Relaxed crystal structures

YZn3 (Pnma), relaxed in PBE:
{"group": "Pnma", "cell": {"a": 6.692, "b": 4.399, "c": 10.063}, "sites": [["Y", "4c", 0.22, 0.25, 0.1609], ["Zn", "4c", 0.0832, 0.25, 0.8527], ["Zn", "4c", 0.28, 0.25, 0.4558], ["Zn", "4c", 0.4637, 0.25, 0.8942]]}

SrZnSb2 (Pnma), relaxed in PBE:
{"group": "Pnma", "cell": {"a": 22.932, "b": 4.434, "c": 4.482}, "sites": [["Sr", "4c", 0.1169, 0.25, 0.7283], ["Zn", "4c", 0.2501, 0.25, 0.2281], ["Sb", "4c", 0.0013, 0.25, 0.2181], ["Sb", "4c", 0.3232, 0.25, 0.7282]]}

LiSrGe2 (Pnma), relaxed in PBE:
{"group": "Pnma", "cell": {"a": 8.23, "b": 4.037, "c": 11.24}, "sites": [["Sr", "4c", 0.1337, 0.25, 0.1338], ["Li", "4c", 0.4987, 0.25, 0.8868], ["Ge", "4c", 0.1709, 0.25, 0.8231], ["Ge", "4c", 0.7177, 0.25, 0.0669]]}

LiLaGe2 (Pnma), relaxed in PBE:
{"group": "Pnma", "cell": {"a": 7.897, "b": 4.041, "c": 10.92}, "sites": [["La", "4c", 0.1388, 0.25, 0.1332], ["Li", "4c", 0.4922, 0.25, 0.889], ["Ge", "4c", 0.1597, 0.25, 0.8169], ["Ge", "4c", 0.7191, 0.25, 0.0687]]}

LiLaTe2 (Pnma), relaxed in PBE:
{"group": "Pnma", "cell": {"a": 15.916, "b": 4.653, "c": 7.532}, "sites": [["La", "4c", 0.1333, 0.25, 1.0276], ["Li", "4c", 0.94, 0.25, 0.382], ["Te", "4c", 0.7886, 0.25, 0.2038], ["Te", "4c", 0.971, 0.25, 0.7534]]}

SrLaTe2 (Pnma), relaxed in PBE:
{"group": "Pnma", "cell": {"a": 15.666, "b": 4.565, "c": 8.053}, "sites": [["Sr", "4c", 0.121, 0.25, 0.9179], ["La", "4c", 0.3818, 0.25, 0.9227], ["Te", "4c", 0.0013, 0.25, 0.2517], ["Te", "4c", 0.2484, 0.25, 0.5893]]}

SrLaTe2 (R-3m), relaxed in PBE:
{"group": "R-3m", "cell": {"a": 4.618, "c": 23.135}, "sites": [["Sr", "3a", 0, 0, 0], ["La", "3b", 0, 0, 0.5], ["Te", "6c", 0, 0, 0.2485]]}

SrCaTe2 (Pnma), relaxed in PBE:
{"group": "Pnma", "cell": {"a": 15.488, "b": 4.599, "c": 7.973}, "sites": [["Sr", "4c", 0.1205, 0.25, 0.915], ["Ca", "4c", 0.375, 0.25, 0.9179], ["Te", "4c", 0.0042, 0.25, 0.2647], ["Te", "4c", 0.2486, 0.25, 0.5824]]}

SrTe (P63/mmc), relaxed in PBE:
{"group": "P6_3/mmc", "cell": {"a": 4.708, "c": 15.913}, "sites": [["Sr", "4f", "1/3", "2/3", 0.1227], ["Te", "2a", 0, 0, 0], ["Te", "2d", "1/3", "2/3", 0.75]]}

CaYbTe2 (Pnma), relaxed in PBE:
{"group": "Pnma", "cell": {"a": 14.937, "b": 4.471, "c": 7.745}, "sites": [["Yb", "4c", 0.1233, 0.25, 0.9168], ["Ca", "4c", 0.3779, 0.25, 0.9166], ["Te", "4c", -0.0008, 0.25, 0.247], ["Te", "4c", 0.2503, 0.25, 0.5836]]}

CaEuTe2 (Pnma), relaxed in PBE:
{"group": "Pnma", "cell": {"a": 15.286, "b": 4.552, "c": 7.882}, "sites": [["Eu", "4c", 0.121, 0.25, 0.9157], ["Ca", "4c", 0.3759, 0.25, 0.917], ["Te", "4c", 0.0023, 0.25, 0.2587], ["Te", "4c", 0.2494, 0.25, 0.5827]]}

LiCaSi2 (Pnma), relaxed in PBE:
{"group": "Pnma", "cell": {"a": 7.935, "b": 3.807, "c": 10.639}, "sites": [["Ca", "4c", 0.1333, 0.25, 0.1358], ["Li", "4c", 0.4987, 0.25, 0.8881], ["Si", "4c", 0.1666, 0.25, 0.8255], ["Si", "4c", 0.7306, 0.25, 0.0677]]}
